Relaxed structures: amorphous Ti85La10Hf5 oxide

A learned potential made each cell by melting and quenching, and DFT then relaxed it at 0 K.

A cell of the glass, with its volume free (HfLa4O66Ti29), relaxed in r2SCAN+rVV10:
100
Lattice="10.5568 0 0 0 10.5568 0 0 0 10.5568" pbc="T T T"
O 2.789 7.345 0.157
O 0.766 0.474 0.38
Hf 10.301 9.179 0.441
O 7.601 5.63 0.523
Ti 4.504 3.433 0.615
Ti 1.568 4.487 0.61
O 5.962 9.076 0.599
O 9.989 4.757 0.669
O 3.591 0.659 0.848
O 3.39 4.963 0.872
O 8.505 2.064 1.105
Ti 8.289 3.928 1.09
Ti 1.992 1.474 1.259
O 5.161 6.692 1.396
O 6.424 0.785 1.469
O 6.236 3.509 1.506
O 9.083 9.905 1.804
Ti 4.78 10.273 1.797
O 1.239 3.147 1.927
O 1.339 5.808 1.97
Ti 2.512 7.578 2.04
O 1.011 8.631 1.964
O 3.745 8.871 2.111
O 9.402 6.991 2.178
La 7.058 7.532 2.216
Ti 7.984 0.663 2.55
O 3.946 3.15 2.663
O 8.664 4.366 2.894
Ti 10.303 5.6 2.882
O 1.878 1.119 3.08
Ti 5.663 3.471 3.365
O 4.522 0.365 3.526
O 9.57 1.176 3.605
O 7.216 2.175 3.645
O 3.21 6.793 3.6
O 7.352 9.782 3.573
Ti 2.051 3.197 3.75
O 5.685 5.218 3.768
La 10.135 9.03 3.988
Ti 9.128 2.839 4.075
O 5.678 8.035 4.091
O 0.225 3.847 4.221
O 0.34 6.566 4.324
Ti 2.985 0.361 4.441
O 1.925 9.319 4.494
Ti 4.612 6.624 4.637
O 2.505 4.603 4.869
O 2.803 2.186 5.099
O 5.358 2.88 5.215
O 8.37 7.816 5.237
Ti 6.781 9.103 5.267
O 8.482 2.711 5.715
Ti 6.848 1.53 5.804
Ti 0.724 5.495 5.863
O 5.727 10.517 5.893
O 8.166 10.469 5.931
Ti 3.917 3.829 5.986
O 3.744 7.922 6.103
O 4.546 5.483 6.196
O 9.493 5.566 6.31
O 2.996 10.489 6.34
O 6.297 7.476 6.446
Ti 2.116 8.903 6.36
O 0.147 9.239 6.39
Ti 8.105 6.825 6.846
O 0.953 3.911 7.021
O 1.381 6.737 6.998
Ti 9.314 9.913 7.322
O 6.575 1.988 7.431
O 7.058 5.18 7.415
O 9.783 1.182 7.612
Ti 4.816 7.565 7.57
O 3.62 3.266 7.679
La 9.116 3.541 7.735
O 8.199 8.427 7.875
La 4.459 0.823 8.039
O 2.202 8.808 8.314
O 2.047 1.359 8.383
O 5.249 9.15 8.417
Ti 1.891 3.364 8.469
O 3.652 6.525 8.564
O 8.821 5.927 8.808
Ti 1.892 7.148 8.893
Ti 0.425 1.023 9.027
O 10.127 9.845 9.101
Ti 6.851 5.214 9.204
O 6.073 6.967 9.28
O 0.215 2.806 9.417
O 1.611 5.034 9.375
O 7.305 0.166 9.466
Ti 6.823 8.893 9.602
O 7.674 3.447 9.73
O 5.195 4.622 9.856
O 5.24 2.072 10.003
O 0.313 7.372 10.059
Ti 6.967 1.674 10.423
Ti 9.301 6.426 10.434
O 2.663 2.875 10.518
Ti 4.393 6.333 10.468
O 8.405 8.132 10.553

A cell of the glass, with its volume free (Hf2La4O68Ti29), relaxed in r2SCAN+rVV10:
103
Lattice="10.4832 0 0 0 10.4832 0 0 0 10.4832" pbc="T T T"
Ti 5.753 7.856 0.133
Ti 2.068 1.952 0.163
O 4.455 4.623 0.27
O 9.518 10.469 0.347
O 4.694 9.574 0.548
O 7.304 8.891 0.587
O 1.91 5.718 0.677
O 2.025 0.122 0.753
O 0.569 2.971 0.849
Ti 0.463 6.887 0.764
O 6.555 3.035 1.055
La 8.197 4.829 1.12
Ti 4.665 3.073 1.157
Ti 9.509 1.559 1.391
O 2.828 2.79 1.676
O 2.892 8.471 1.833
O 5.27 7.192 1.884
O 0.29 8.395 1.91
Ti 1.528 4.273 2.14
O 7.946 0.729 2.18
O 5.319 0.966 2.205
O 10.465 5.779 2.169
Ti 7.87 9.252 2.403
O 8.217 7.313 2.526
Ti 4.62 9.809 2.482
Ti 1.361 9.923 2.533
O 0.276 0.865 2.636
O 8.789 3.022 2.572
Ti 6.782 2.123 2.714
O 3.102 4.999 2.785
O 5.139 3.287 3.038
Ti 3.524 6.863 2.957
O 7.218 5.025 3.223
O 6.27 9.212 3.222
O 3.026 0.161 3.288
Ti 6.568 6.658 3.375
O 0.726 3.813 3.675
Hf 10.218 7.491 3.737
O 9.131 9.325 3.682
O 1.876 7.018 3.82
O 4.861 5.983 4.103
O 4.046 8.372 4.126
O 1.075 9.254 4.342
Ti 8.91 3.767 4.394
Ti 4.323 4.208 4.419
O 7.343 2.344 4.488
O 3.051 2.636 4.525
O 9.547 5.696 4.571
O 5.064 0.751 5.007
Ti 3.276 0.888 4.984
O 7.04 7.26 5.045
O 2.742 4.806 5.33
Ti 2.517 8.247 5.297
O 9.883 2.661 5.384
Ti 1.382 3.202 5.358
La 9.779 0.069 5.583
O 9.515 7.976 5.792
O 1.464 1.276 5.901
O 7.913 4.547 5.854
Ti 8.512 6.428 5.948
O 7.443 10.354 5.868
Ti 6.556 1.37 5.986
O 5.34 3.775 5.962
O 3.123 9.813 6.171
O 1.333 7.161 6.322
La 5.587 8.723 6.294
O 3.755 7.177 6.441
O 1.149 4.089 6.906
Ti 2.588 5.784 6.857
O 7.541 2.529 7.146
Ti 6.63 4.275 7.181
O 3.367 1.925 7.336
O 6.894 6.298 7.384
O 0.676 9.648 7.441
O 5.586 0.582 7.565
O 9.547 6.09 7.554
Ti 1.996 0.471 7.686
Hf 0.287 7.719 8.002
O 3.925 4.985 8.057
O 8.616 0.697 8.399
Ti 3.973 3.073 8.528
O 1.654 6.088 8.563
O 5.835 3.196 8.665
O 8.842 8.275 8.749
La 0.07 3.979 8.847
Ti 8.044 6.362 8.814
O 8.021 4.48 8.856
O 5.881 8.826 8.857
O 3.233 10.002 8.885
O 1.185 1.468 8.956
Ti 7.542 2.141 9.054
Ti 5.159 0.037 9.201
O 2.399 3.619 9.522
Ti 8.303 9.876 9.639
Ti 3.212 5.605 9.755
O 1.199 8.21 9.875
O 6.74 0.733 9.987
O 3.889 7.328 9.971
O 4.094 1.843 10.115
O 9.7 6.158 10.135
O 6.84 6.431 10.238
O 8.864 2.58 10.301
Ti 2.797 8.983 10.442

A cell of the glass, with its volume free (Hf2La4O66Ti28), relaxed in r2SCAN+rVV10:
100
Lattice="10.6739 0 0 0 10.6739 0 0 0 10.6739" pbc="T T T"
O 1.804 7.359 0.038
O 9.891 1.772 0.071
O 6.375 4.813 0.245
O 1.999 0.949 0.317
O 7.155 2.371 0.442
Ti 9.459 10.411 0.448
O 3.451 4.96 0.528
O 8.407 8.947 0.536
Ti 6.718 8.256 0.811
Ti 3.302 6.859 0.961
O 1.315 3.586 1.209
O 4.614 8.038 1.228
Ti 0.765 1.786 1.284
O 4.712 2.665 1.521
O 6.165 9.987 1.476
La 3.755 10.536 1.596
Ti 6.323 3.472 1.714
O 0.096 10.624 1.783
O 8.485 0.547 1.918
O 7.339 7.102 2.043
O 10.335 6.188 2.093
Hf 3.168 3.854 2.238
O 8.166 4.398 2.3
O 2.474 5.974 2.432
Ti 6.778 0.503 2.723
O 2.37 1.84 2.662
Ti 8.612 6.024 2.827
O 5.131 4.71 2.914
O 10.303 2.311 3.049
O 2.296 9.185 2.97
O 7.162 2.421 3.141
Ti 9.598 0.178 3.447
Ti 0.931 5.711 3.445
O 5.039 0.68 3.511
Ti 8.842 3.14 3.802
O 9.954 9.129 3.824
O 1.954 4.055 3.945
O 7.636 10.305 3.996
O 9.837 4.903 4.18
Ti 1.166 9.014 4.238
O 4.387 7.129 4.316
Ti 1.679 2.183 4.358
Ti 5.607 5.734 4.382
O 7.491 6.145 4.469
O 1.075 7.111 4.462
O 0.7 0.463 4.559
O 9.022 1.425 5.013
O 3.153 1.608 5.216
Ti 4.762 0.838 5.351
O 8.213 3.627 5.6
La 7.621 8.664 5.591
O 4.996 9.69 5.573
O 6.01 2.203 5.683
O 5.193 4.734 5.726
Ti 4.1 8.133 5.77
O 0.672 2.832 5.921
Ti 9.017 5.312 5.926
O 9.376 7.182 5.945
O 2.265 9.061 5.853
Ti 10.563 1.197 6.329
Ti 7.687 1.894 6.507
O 5.836 7.417 6.48
O 10.117 9.972 6.654
O 7.338 0.11 6.93
O 10.452 5.169 7.021
O 3.104 3.547 7.156
O 1.4 0.705 7.309
Hf 5.134 3.444 7.264
Ti 1.387 4.124 7.434
O 3.622 7.343 7.416
Ti 1.307 9.537 7.41
O 4.713 1.142 7.471
O 8.053 5.77 7.572
O 9.324 1.597 7.687
Ti 9.595 7.155 7.83
O 8.373 8.524 7.947
O 0.65 7.792 7.957
O 6.984 2.615 8.113
Ti 8.941 10.279 8.194
O 5.736 5.29 8.339
Ti 5.39 7.371 8.291
O 5.57 9.166 8.527
O 1.808 5.611 8.615
Ti 5.862 0.269 8.725
O 2.48 9.349 8.731
O 0.954 3.21 8.844
La 2.823 1.545 8.942
Ti 2.356 7.346 8.898
O 4.519 3.249 9.276
Ti 7.691 5.588 9.37
O 10.253 10.071 9.419
O 7.776 0.372 9.539
O 9.277 6.558 9.621
O 4.075 6.752 9.717
Ti 8.314 2.31 9.797
O 8.765 4.105 9.769
O 6.666 7.212 9.862
Ti 4.833 4.845 9.955
O 4.758 0.503 10.056
La 0.316 5.079 10.449

A cell of the glass, with its volume free (HfLa4O66Ti29), relaxed in r2SCAN+rVV10:
100
Lattice="10.4572 0 0 0 10.4572 0 0 0 10.4572" pbc="T T T"
Ti 3.222 7.112 0.011
O 5.702 4.694 0.157
O 10.231 5.391 0.253
O 3.876 9.266 0.443
O 1.219 9.981 0.426
O 6.839 1.838 0.475
Ti 2.956 0.363 0.556
Ti 4.06 3.582 0.562
Ti 8.134 8.863 0.647
O 8.793 3.578 0.749
Ti 0.457 7.086 0.77
O 4.329 1.742 0.949
Ti 8.681 1.683 1.113
O 2.326 3.354 1.135
O 4.9 6.92 1.226
O 0.076 1.669 1.328
O 9.879 8.52 1.414
O 2.157 7.333 1.626
Ti 5.365 8.795 1.671
Ti 9.336 4.845 1.949
O 7.73 5.771 1.868
Ti 5.916 5.547 2.014
Ti 0.399 10.265 2.097
O 5.073 3.835 2.218
O 7.126 8.348 2.158
O 2.262 0.749 2.257
Ti 5.783 1.881 2.34
O 5.673 0.035 2.444
O 8.915 0.092 2.372
Ti 1.492 2.522 2.494
O 10.433 6.333 2.592
O 7.707 2.146 2.824
O 0.184 3.84 2.918
O 4.13 8.494 3.121
Ti 2.456 7.861 3.494
O 1.015 9.134 3.468
O 5.987 6.039 3.795
La 8.455 7.429 3.841
O 0.297 1.084 3.876
O 2.421 3.2 3.925
O 4.905 1.939 3.954
O 2.294 6.121 4.032
Ti 8.844 1.04 4.111
O 8.933 5.044 4.102
Ti 0.709 5.273 4.172
La 4.863 10.026 4.822
O 7.163 0.644 5.084
O 2.704 0.814 5.105
Ti 3.633 2.693 5.148
O 9.339 9.812 5.072
O 10.45 6.852 5.225
O 6.895 8.582 5.233
O 2.611 8.787 5.186
Ti 1.242 10.311 5.246
O 8.927 2.484 5.401
O 6.698 3.794 5.651
O 4.062 4.412 5.677
Ti 8.388 4.474 5.725
Hf 5.546 5.775 5.742
O 0.731 4.239 5.755
O 4.501 7.435 6.046
O 7.614 6.101 6.338
Ti 7.956 9.53 6.304
Ti 6.949 2.024 6.357
O 5.151 1.663 6.45
O 0.454 1.086 6.667
Ti 0.126 2.889 6.789
Ti 0.33 7.378 6.909
O 2.821 2.482 6.974
Ti 3.149 8.208 6.981
O 2.046 6.691 7.088
O 1.244 9.117 7.113
O 9.174 8.444 7.316
O 9.035 3.79 7.387
O 4.081 9.863 7.358
O 7.846 0.579 7.479
O 5.283 5.401 7.814
La 2.799 4.669 7.909
O 6.714 8.374 7.9
O 9.908 6.175 7.999
Ti 3.945 1.45 8.061
O 6.81 2.731 8.205
Ti 8.208 6.909 8.216
O 0.689 3.493 8.522
La 0.219 0.095 8.811
O 3.997 7.735 8.794
Ti 5.342 9.079 8.79
Ti 6.135 4.343 8.93
O 5.51 0.55 8.97
O 4.333 3.085 9.096
O 7.826 5.179 9.053
O 2.6 0.904 9.23
Ti 7.247 1.236 9.244
Ti 9.489 4.046 9.341
O 9.102 2.146 9.404
O 1.461 7.424 9.749
O 8.565 7.623 9.879
O 3.226 5.347 10.205
O 8.569 0.021 10.253
O 6.319 9.019 10.422
